Relaxed structures: F-43m CdTe(110) on I41/amd ScVO4(101)

2 cells of CdTe(110) on 2 of ScVO4(101), with [001] along [010]; the film is strained by +3.8% and −1.1% in the plane and −1.6% along its normal. The learned potential PET-MAD placed the film on the substrate, for up to three pairs of terminations. DFT then relaxed up to 6 Å on each side of the interface, with the rest of the substrate held and the rest of the film rigid, and the same atoms of each slab alone.

The interface (20 Cd, 64 O, 16 Sc, 20 Te and 16 V atoms), relaxed in r2SCAN+rVV10:
136
Lattice="-4.0377 5.4402 0 -7.3299 -5.4402 0 0 0 53.76" pbc="T T F"
O -7.446 -3.023 7.075
O -9.096 -0.81 7.078
O -3.412 -0.81 7.078
O -5.799 2.417 7.075
Sc -6.025 -4.469 7.32
Sc -4.379 0.971 7.32
O -6.094 -0.301 7.59
O -0.411 -0.301 7.59
V -8.761 -2.283 7.843
V -3.078 -2.283 7.843
O -8.496 2.129 7.773
O -2.812 2.129 7.773
V -5.992 -0.227 9.235
V -0.309 -0.227 9.235
O -6.231 -4.625 9.326
O -4.585 0.815 9.326
O -8.622 -2.18 9.575
O -2.938 -2.18 9.575
O -5.814 -1.741 9.988
O -7.388 0.384 9.989
O -1.704 0.384 9.989
O -4.168 3.7 9.988
Sc -4.721 -3.502 10.3
Sc -3.075 1.938 10.3
Sc -7.65 -1.459 11.402
Sc -1.967 -1.459 11.402
O -6.631 -3.28 11.773
O -9.098 0.042 11.773
O -3.414 0.042 11.773
O -4.985 2.161 11.773
O -3.779 -2.805 12.003
O -2.133 2.635 12.003
O -6.151 -0.347 12.49
O -0.468 -0.347 12.49
V -6.429 -4.772 12.556
V -4.783 0.668 12.556
V -9.271 -2.663 13.691
V -3.587 -2.663 13.691
O -7.903 -1.647 13.757
O -2.219 -1.647 13.757
O -6.237 -4.629 14.244
O -4.591 0.811 14.244
O -4.955 -2.048 14.502
O -7.433 1.29 14.502
O -1.75 1.29 14.502
O -3.309 3.392 14.502
Sc -6.429 -0.553 14.826
Sc -0.746 -0.553 14.826
Sc -5.234 -3.884 15.961
Sc -3.587 1.556 15.961
O -6.707 -2.389 16.285
O -8.267 -0.288 16.285
O -2.583 -0.288 16.285
O -5.061 3.051 16.285
O -7.071 -5.248 16.544
O -5.425 0.192 16.544
O -3.76 -2.79 17.031
O -2.114 2.65 17.031
V -8.075 -1.775 17.096
V -2.392 -1.775 17.096
V -6.88 -5.106 18.232
V -5.234 0.334 18.232
O -5.511 -4.091 18.297
O -3.865 1.35 18.297
O -7.916 -1.665 18.803
O -2.241 -1.659 18.801
O -5.055 -1.165 19.019
O -0.931 0.936 19.018
O -6.601 0.971 18.997
O -3.389 4.283 19.012
Sc -4.016 -2.976 19.412
Sc -2.385 2.442 19.377
Sc -1.267 -0.91 20.448
Sc -6.897 -0.963 20.493
O -5.825 -2.744 20.788
O -8.313 0.571 20.776
O -2.668 0.609 20.761
O -4.235 2.764 20.79
O -8.737 -2.426 21.222
O -3.07 -2.166 21.252
O -5.453 0.202 21.446
O -11.131 0.172 21.501
V -4.059 1.233 21.524
V -9.693 1.184 21.552
O -7.142 -1.162 22.778
V -8.497 -2.216 22.9
V -2.931 -2.07 22.986
O -1.525 -1.088 23.139
O -9.56 1.277 23.194
O -3.917 1.298 23.161
Sc -11.262 -0.014 23.518
Sc -5.685 0.074 23.532
O -9.794 -1.436 23.63
O -6.652 1.86 23.641
O -4.238 -1.353 23.85
O -8.134 -3.627 23.878
Te -7.167 -0.655 26.147
Te -3.78 2.083 26.079
Cd -8.367 -3.164 26.256
Cd -4.413 -0.563 26.63
Te -7.056 -4.772 28.271
Cd -8.256 0.605 28.411
Cd -4.452 3.358 28.432
Te -3.257 -2.178 28.512
Cd -8.011 -3.475 30.681
Te -7.184 -0.759 30.68
Cd -4.346 -0.755 30.681
Te -3.519 1.961 30.68
Te -6.998 -4.84 32.952
Te -3.333 -2.119 32.952
Cd -8.198 0.605 32.953
Cd -4.532 3.325 32.953
Cd -8.011 -3.475 35.224
Te -7.184 -0.759 35.223
Cd -4.346 -0.755 35.224
Te -3.519 1.961 35.223
Te -6.998 -4.84 37.495
Te -3.333 -2.119 37.495
Cd -8.198 0.605 37.496
Cd -4.532 3.325 37.496
Cd -8.011 -3.475 39.767
Te -7.184 -0.759 39.766
Cd -4.346 -0.755 39.767
Te -3.519 1.961 39.766
Te -6.998 -4.84 42.038
Te -3.333 -2.119 42.038
Cd -8.198 0.605 42.039
Cd -4.532 3.325 42.039
Te -7.163 -0.797 44.271
Te -3.498 1.923 44.271
Cd -7.983 -3.52 44.386
Cd -4.318 -0.8 44.386
Cd -8.492 0.989 45.932
Cd -4.827 3.709 45.932
Te -7.083 -4.738 46.747
Te -3.418 -2.017 46.747

The strained slab of F-43m CdTe(110) alone (20 Cd and 20 Te atoms), relaxed in r2SCAN+rVV10:
40
Lattice="-4.0377 5.4402 0 -7.3299 -5.4402 0 0 0 34.56" pbc="T T F"
Te -7.237 -0.678 6.895
Te -3.571 2.043 6.893
Cd -8.272 -3.112 7.708
Cd -4.608 -0.392 7.71
Cd -8.14 0.54 9.255
Cd -4.473 3.262 9.255
Te -6.945 -4.897 9.371
Te -3.28 -2.179 9.372
Cd -7.979 -3.495 11.601
Te -7.152 -0.78 11.6
Cd -4.314 -0.775 11.601
Te -3.487 1.94 11.6
Te -6.966 -4.86 13.872
Te -3.301 -2.14 13.872
Cd -8.165 0.585 13.873
Cd -4.5 3.305 13.873
Cd -7.979 -3.495 16.145
Te -7.152 -0.78 16.143
Cd -4.314 -0.775 16.145
Te -3.487 1.94 16.143
Te -6.966 -4.86 18.415
Te -3.301 -2.14 18.415
Cd -8.165 0.585 18.416
Cd -4.5 3.305 18.416
Cd -7.979 -3.495 20.688
Te -7.152 -0.78 20.686
Cd -4.314 -0.775 20.688
Te -3.487 1.94 20.686
Te -6.966 -4.86 22.958
Te -3.301 -2.14 22.958
Cd -8.165 0.585 22.959
Cd -4.5 3.305 22.959
Te -7.131 -0.817 25.191
Te -3.466 1.903 25.191
Cd -7.951 -3.54 25.305
Cd -4.286 -0.82 25.305
Cd -8.46 0.969 26.852
Cd -4.795 3.689 26.852
Te -7.051 -4.758 27.667
Te -3.386 -2.038 27.667
